Relaxed structures: Im-3m Na(110) on I4/mcm CuAl2(101)

9 cells of Na(110) on 5 of CuAl2(101), with [1-10] along [010]; the film is strained by +1.9% and +1.2% in the plane and −1.2% along its normal. The learned potential PET-MAD placed the film on the substrate, for up to three pairs of terminations. DFT then relaxed up to 6 Å on each side of the interface, with the rest of the substrate held and the rest of the film rigid, and the same atoms of each slab alone.

The interface (Al70Cu35Na36), relaxed in r2SCAN+rVV10:
141
Lattice="-3.6867 4.721 0 -16.957 -9.442 0 0 0 35.84" pbc="T T F"
Al -19.685 -5.69 6.549
Al -14.819 -5.69 6.549
Al -13.64 -0.969 6.549
Al -8.774 -0.969 6.549
Al -3.907 -0.969 6.549
Cu -15.184 -8.076 6.744
Cu -14.004 -3.355 6.744
Cu -9.138 -3.355 6.744
Cu -7.959 1.366 6.744
Cu -3.093 1.366 6.744
Al -17.595 -7.466 7.121
Al -16.416 -2.745 7.121
Al -11.549 -2.745 7.121
Al -6.683 -2.745 7.121
Al -5.504 1.976 7.121
Al -17.671 -4.984 8.309
Al -12.805 -4.984 8.309
Al -11.625 -0.262 8.309
Al -6.759 -0.262 8.309
Al -1.893 -0.262 8.309
Cu -16.442 -9.078 8.665
Cu -15.263 -4.357 8.665
Cu -10.396 -4.357 8.665
Cu -9.217 0.364 8.665
Cu -4.351 0.364 8.665
Al -15.256 -6.88 9.024
Al -14.076 -2.159 9.024
Al -9.21 -2.159 9.024
Al -4.344 -2.159 9.024
Al -3.165 2.562 9.024
Al -17.746 -7.489 10.176
Al -16.566 -2.768 10.176
Al -11.7 -2.768 10.176
Al -6.834 -2.768 10.176
Al -5.655 1.953 10.176
Cu -16.489 -5.285 10.539
Cu -11.623 -5.285 10.539
Cu -10.444 -0.564 10.539
Cu -5.578 -0.564 10.539
Cu -4.398 4.157 10.539
Al -18.918 -4.609 10.863
Al -14.052 -4.609 10.863
Al -9.186 -4.609 10.863
Al -8.007 0.112 10.863
Al -3.141 0.112 10.863
Al -15.262 -6.909 12.049
Al -14.083 -2.188 12.049
Al -9.217 -2.188 12.049
Al -4.351 -2.188 12.049
Al -3.171 2.533 12.049
Cu -17.695 -6.218 12.389
Cu -12.829 -6.218 12.389
Cu -11.65 -1.498 12.389
Cu -6.784 -1.497 12.389
Cu -5.604 3.223 12.389
Al -16.436 -4.025 12.729
Al -11.569 -4.025 12.729
Al -10.39 0.696 12.729
Al -5.524 0.696 12.729
Al -0.658 0.696 12.729
Al -18.962 -4.619 13.908
Al -14.089 -4.615 13.915
Al -9.232 -4.622 13.903
Al -8.045 0.104 13.897
Al -3.179 0.105 13.905
Cu -7.977 -2.429 14.238
Cu -6.789 2.297 14.246
Cu -14.015 -7.147 14.251
Cu -12.84 -2.427 14.259
Cu -1.928 2.293 14.254
Al -16.452 -6.479 14.591
Al -10.414 -1.757 14.597
Al -5.538 -1.752 14.588
Al -15.271 -1.737 14.622
Al -4.361 2.978 14.617
Al -16.443 -4.049 15.756
Al -11.595 -4.04 15.828
Al -10.401 0.67 15.756
Al -5.544 0.675 15.769
Al -0.677 0.675 15.811
Cu -15.213 -8.108 16.129
Cu -14.024 -3.373 16.146
Cu -9.177 -3.38 16.11
Cu -7.975 1.335 16.118
Cu -3.128 1.337 16.127
Al -7.994 -1.168 16.432
Al -18.943 -5.886 16.468
Al -13.976 -5.918 16.46
Al -12.85 -1.154 16.479
Al -3.065 -1.206 16.453
Al -16.526 -6.528 17.492
Al -10.439 -1.772 17.532
Al -5.619 -1.829 17.494
Al -15.28 -1.827 17.657
Al -4.387 2.866 17.679
Cu -15.296 -4.378 18.018
Cu -4.396 0.322 18.009
Cu -16.48 -9.023 18.146
Cu -10.413 -4.284 18.116
Cu -9.233 0.409 18.066
Al -17.687 -4.113 18.212
Al -7.944 -3.981 18.206
Al -1.979 0.57 18.239
Al -12.878 -4.168 18.301
Al -6.79 0.551 18.262
Na -18.554 -6.285 20.14
Na -12.189 -1.459 20.148
Na -14.836 -6.649 20.187
Na -8.4 -1.569 20.19
Na -4.636 -2.437 20.393
Na -15.25 -3.369 20.671
Na -4.664 0.989 20.715
Na -11.303 -4.572 20.902
Na -0.945 -0.24 20.9
Na -10.168 0.581 23.196
Na -16.869 -4.682 23.487
Na -6.603 -0.46 23.479
Na -16.49 -8.19 23.594
Na -13.319 -5.728 23.573
Na -9.843 -2.985 23.614
Na -13.404 -2.042 23.601
Na -3.024 -1.509 23.589
Na -3.076 2.215 23.62
Na -14.931 -6.986 26.566
Na -18.454 -5.937 26.566
Na -11.572 -4.364 26.566
Na -15.095 -3.314 26.566
Na -8.214 -1.741 26.566
Na -11.737 -0.692 26.566
Na -1.333 -0.167 26.566
Na -4.855 0.882 26.566
Na -8.378 1.931 26.566
Na -16.61 -8.294 29.486
Na -13.252 -5.671 29.486
Na -16.774 -4.622 29.486
Na -9.893 -3.048 29.486
Na -13.416 -1.999 29.486
Na -3.012 -1.474 29.486
Na -6.534 -0.425 29.486
Na -10.057 0.624 29.486
Na -3.176 2.197 29.486

The strained slab of Im-3m Na(110) alone (Na36), relaxed in r2SCAN+rVV10:
36
Lattice="-3.6867 4.721 0 -16.957 -9.442 0 0 0 22.4" pbc="T T F"
Na -14.936 -7 6.843
Na -18.457 -5.954 6.844
Na -11.573 -4.382 6.848
Na -15.093 -3.321 6.845
Na -8.211 -1.758 6.849
Na -11.738 -0.709 6.842
Na -1.339 -0.183 6.841
Na -4.856 0.869 6.85
Na -8.379 1.914 6.846
Na -16.611 -8.314 9.717
Na -13.255 -5.692 9.722
Na -16.773 -4.644 9.718
Na -9.893 -3.063 9.723
Na -13.42 -2.021 9.729
Na -3.012 -1.492 9.715
Na -6.535 -0.444 9.723
Na -10.061 0.605 9.72
Na -3.174 2.179 9.721
Na -14.93 -6.996 12.639
Na -18.453 -5.947 12.639
Na -11.571 -4.373 12.639
Na -15.094 -3.324 12.639
Na -8.213 -1.751 12.639
Na -11.735 -0.702 12.639
Na -1.331 -0.177 12.639
Na -4.854 0.872 12.639
Na -8.377 1.921 12.639
Na -16.609 -8.303 15.559
Na -13.25 -5.681 15.559
Na -16.773 -4.632 15.559
Na -9.892 -3.058 15.559
Na -13.415 -2.009 15.559
Na -3.011 -1.484 15.559
Na -6.533 -0.435 15.559
Na -10.056 0.614 15.559
Na -3.175 2.188 15.559
